Relaxed structures: P-3m1 SnSe2(0001) on R-3m RbLaSe2(0001)

8 cells of SnSe2(0001) on 6 of RbLaSe2(0001), with [11-20] along [1-100]; the film is strained by +0.3% and +0.3% in the plane and −0.3% along its normal. The learned potential PET-MAD placed the film on the substrate, for up to three pairs of terminations. DFT then relaxed up to 6 Å on each side of the interface, with the rest of the substrate held and the rest of the film rigid, and the same atoms of each slab alone.

The interface (18 La, 18 Rb, 100 Se and 32 Sn atoms), relaxed in r2SCAN+rVV10:
168
Lattice="-6.6642 -3.8476 0 6.6642 -11.5427 0 0 0 61.44" pbc="T T F"
Rb 2.189 -11.564 6.85
Rb -0.032 -7.716 6.85
Rb -2.254 -3.869 6.85
Se 4.432 -12.83 8.849
Se 2.211 -8.982 8.849
Se -0.01 -5.135 8.849
Se 0 -12.825 8.891
Se -2.221 -8.977 8.891
Se -4.442 -5.13 8.891
La 2.197 -14.12 10.49
La -0.025 -10.273 10.49
La 4.462 -10.25 10.451
La -2.246 -6.425 10.49
La 2.24 -6.402 10.451
La 0.019 -2.554 10.451
Se 2.221 -11.543 12.081
Se 0 -7.695 12.081
Se 4.443 -7.695 12.081
Se -2.221 -3.848 12.081
Se 2.221 -3.848 12.081
Se 0 0 12.081
Rb 0 -12.825 14.41
Rb -2.221 -8.978 14.41
Rb 2.221 -8.978 14.41
Rb -4.443 -5.13 14.41
Rb 0 -5.13 14.41
Rb -2.221 -1.283 14.41
Se 0 -10.26 16.738
Se 4.443 -10.26 16.738
Se -2.221 -6.413 16.738
Se 2.221 -6.413 16.738
Se -4.443 -2.565 16.738
Se 0 -2.565 16.738
La 2.221 -11.543 18.353
La 0 -7.695 18.353
La 4.443 -7.695 18.353
La -2.221 -3.848 18.353
La 2.221 -3.848 18.353
La 0 0 18.353
Se 0 -12.825 19.967
Se -2.221 -8.978 19.967
Se 2.221 -8.978 19.967
Se -4.443 -5.13 19.967
Se 0 -5.13 19.967
Se -2.221 -1.283 19.967
Rb 0 -10.26 22.296
Rb 4.443 -10.26 22.296
Rb -2.221 -6.413 22.296
Rb 2.221 -6.413 22.296
Rb -4.443 -2.565 22.296
Rb 0 -2.565 22.296
Se 0.017 -15.373 24.605
Se 2.192 -11.56 24.6
Se -2.2 -11.54 24.607
Se -4.414 -7.68 24.581
Se -0.011 -7.71 24.575
Se -2.235 -3.85 24.573
La 4.452 -12.817 26.199
La 2.231 -8.975 26.201
La 0.019 -5.123 26.165
La -0.03 -12.847 26.277
La -2.235 -8.976 26.251
La -4.439 -5.138 26.25
Se 0.002 -2.577 27.734
Se 4.394 -10.289 27.804
Se -0.001 -10.229 27.802
Se -2.176 -6.389 27.807
Se 2.203 -6.414 27.752
Se -4.404 -2.579 27.812
Rb 2.028 -11.638 29.926
Rb 0.07 -7.625 29.965
Rb -2.049 -3.818 29.96
Se -3.583 -7.379 32.894
Se 3.068 -7.415 32.932
Se -0.273 -5.469 32.909
Se -0.288 -1.608 32.948
Se -0.248 -13.147 32.985
Se 3.103 -11.234 33.048
Se -0.237 -9.361 32.962
Se -3.618 -3.508 32.987
Sn -2.501 -9.307 34.49
Sn 0.861 -7.405 34.522
Sn -2.49 -5.478 34.511
Sn 0.856 -3.529 34.481
Sn 0.862 -11.258 34.608
Sn 4.192 -9.288 34.582
Sn -5.835 -3.537 34.562
Sn -2.46 -1.629 34.604
Se -1.389 -11.2 36.119
Se 5.303 -11.225 36.146
Se 1.958 -9.297 36.13
Se -1.373 -7.398 36.063
Se -4.704 -5.48 36.082
Se 1.95 -5.453 36.059
Se -1.344 -3.581 36.091
Se 1.969 -13.184 36.153
Se -0.245 -13.186 39.148
Se 3.087 -11.263 39.148
Se -0.245 -9.339 39.148
Se -3.577 -7.415 39.148
Se 3.087 -7.415 39.148
Se -0.245 -5.491 39.148
Se -3.577 -3.567 39.148
Se -0.245 -1.643 39.148
Sn 0.865 -11.263 40.718
Sn -2.467 -9.339 40.718
Sn 4.198 -9.339 40.718
Sn 0.865 -7.415 40.718
Sn -2.467 -5.491 40.718
Sn -5.799 -3.567 40.718
Sn 0.865 -3.567 40.718
Sn -2.467 -1.643 40.718
Se 1.976 -13.186 42.288
Se -1.356 -11.262 42.288
Se 5.308 -11.262 42.288
Se 1.976 -9.339 42.288
Se -1.356 -7.415 42.288
Se -4.688 -5.491 42.288
Se 1.976 -5.491 42.288
Se -1.356 -3.567 42.288
Se -0.245 -13.186 45.347
Se 3.087 -11.263 45.347
Se -0.245 -9.339 45.347
Se -3.577 -7.415 45.347
Se 3.087 -7.415 45.347
Se -0.245 -5.491 45.347
Se -3.577 -3.567 45.347
Se -0.245 -1.643 45.347
Sn 0.865 -11.263 46.917
Sn -2.467 -9.339 46.917
Sn 4.198 -9.339 46.917
Sn 0.865 -7.415 46.917
Sn -2.467 -5.491 46.917
Sn -5.799 -3.567 46.917
Sn 0.865 -3.567 46.917
Sn -2.467 -1.643 46.917
Se 1.976 -13.186 48.488
Se -1.356 -11.262 48.488
Se 5.308 -11.262 48.488
Se 1.976 -9.339 48.488
Se -1.356 -7.415 48.488
Se -4.688 -5.491 48.488
Se 1.976 -5.491 48.488
Se -1.356 -3.567 48.488
Se -0.239 -13.177 51.513
Se 3.093 -11.253 51.513
Se -0.239 -9.33 51.513
Se -3.571 -7.406 51.513
Se 3.093 -7.406 51.513
Se -0.239 -5.482 51.513
Se -3.571 -3.558 51.513
Se -0.239 -1.635 51.513
Sn 0.874 -11.251 53.082
Sn -2.458 -9.327 53.082
Sn 4.206 -9.327 53.082
Sn 0.874 -7.403 53.082
Sn -2.458 -5.479 53.082
Sn -5.791 -3.556 53.082
Sn 0.874 -3.555 53.082
Sn -2.459 -1.632 53.082
Se 1.982 -13.174 54.645
Se -1.35 -11.251 54.645
Se 5.314 -11.251 54.645
Se 1.982 -9.327 54.645
Se -1.35 -7.403 54.645
Se -4.682 -5.479 54.645
Se 1.982 -5.479 54.645
Se -1.35 -3.555 54.645

The strained slab of P-3m1 SnSe2(0001) alone (64 Se and 32 Sn atoms), relaxed in r2SCAN+rVV10:
96
Lattice="-6.6642 -3.8476 0 6.6642 -11.5427 0 0 0 35.84" pbc="T T F"
Se -0.251 -13.174 7.092
Se 3.081 -11.25 7.092
Se -0.252 -9.326 7.093
Se -3.583 -7.402 7.093
Se 3.08 -7.4 7.093
Se -0.252 -5.478 7.095
Se -3.583 -3.552 7.092
Se -0.25 -1.629 7.094
Sn 0.86 -11.251 8.655
Sn -2.472 -9.327 8.655
Sn 4.192 -9.327 8.655
Sn 0.86 -7.403 8.655
Sn -2.473 -5.479 8.656
Sn -5.803 -3.555 8.656
Sn 0.861 -3.556 8.654
Sn -2.47 -1.631 8.655
Se 1.972 -13.173 10.224
Se -1.362 -11.25 10.224
Se 5.302 -11.249 10.224
Se 1.97 -9.327 10.224
Se -1.361 -7.402 10.226
Se -4.696 -5.481 10.225
Se 1.97 -5.479 10.225
Se -1.364 -3.555 10.223
Se -0.255 -13.175 13.25
Se 3.078 -11.251 13.25
Se -0.254 -9.327 13.25
Se -3.587 -7.403 13.25
Se 3.078 -7.403 13.25
Se -0.255 -5.479 13.25
Se -3.587 -3.556 13.25
Se -0.254 -1.632 13.25
Sn 0.856 -11.251 14.82
Sn -2.476 -9.327 14.82
Sn 4.188 -9.327 14.82
Sn 0.856 -7.403 14.82
Sn -2.476 -5.479 14.82
Sn -5.808 -3.556 14.82
Sn 0.856 -3.556 14.82
Sn -2.476 -1.632 14.82
Se 1.967 -13.175 16.391
Se -1.365 -11.251 16.391
Se 5.299 -11.251 16.391
Se 1.967 -9.327 16.391
Se -1.365 -7.403 16.391
Se -4.697 -5.479 16.391
Se 1.967 -5.479 16.391
Se -1.365 -3.556 16.391
Se -0.255 -13.175 19.45
Se 3.078 -11.251 19.45
Se -0.254 -9.327 19.45
Se -3.587 -7.403 19.45
Se 3.078 -7.403 19.45
Se -0.255 -5.479 19.45
Se -3.587 -3.556 19.45
Se -0.254 -1.632 19.45
Sn 0.856 -11.251 21.02
Sn -2.476 -9.327 21.02
Sn 4.188 -9.327 21.02
Sn 0.856 -7.403 21.02
Sn -2.476 -5.479 21.02
Sn -5.808 -3.556 21.02
Sn 0.856 -3.556 21.02
Sn -2.476 -1.632 21.02
Se 1.967 -13.175 22.59
Se -1.365 -11.251 22.59
Se 5.299 -11.251 22.59
Se 1.967 -9.327 22.59
Se -1.365 -7.403 22.59
Se -4.697 -5.479 22.59
Se 1.967 -5.479 22.59
Se -1.365 -3.556 22.59
Se -0.248 -13.165 25.616
Se 3.084 -11.242 25.616
Se -0.248 -9.318 25.616
Se -3.58 -7.394 25.616
Se 3.084 -7.394 25.616
Se -0.248 -5.47 25.616
Se -3.58 -3.546 25.616
Se -0.248 -1.623 25.616
Sn 0.864 -11.239 27.185
Sn -2.468 -9.315 27.185
Sn 4.197 -9.315 27.185
Sn 0.864 -7.391 27.185
Sn -2.468 -5.468 27.185
Sn -5.8 -3.544 27.185
Sn 0.864 -3.544 27.185
Sn -2.468 -1.62 27.185
Se 1.973 -13.163 28.748
Se -1.359 -11.239 28.748
Se 5.305 -11.239 28.748
Se 1.973 -9.315 28.748
Se -1.359 -7.391 28.748
Se -4.691 -5.467 28.748
Se 1.973 -5.467 28.748
Se -1.359 -3.544 28.748
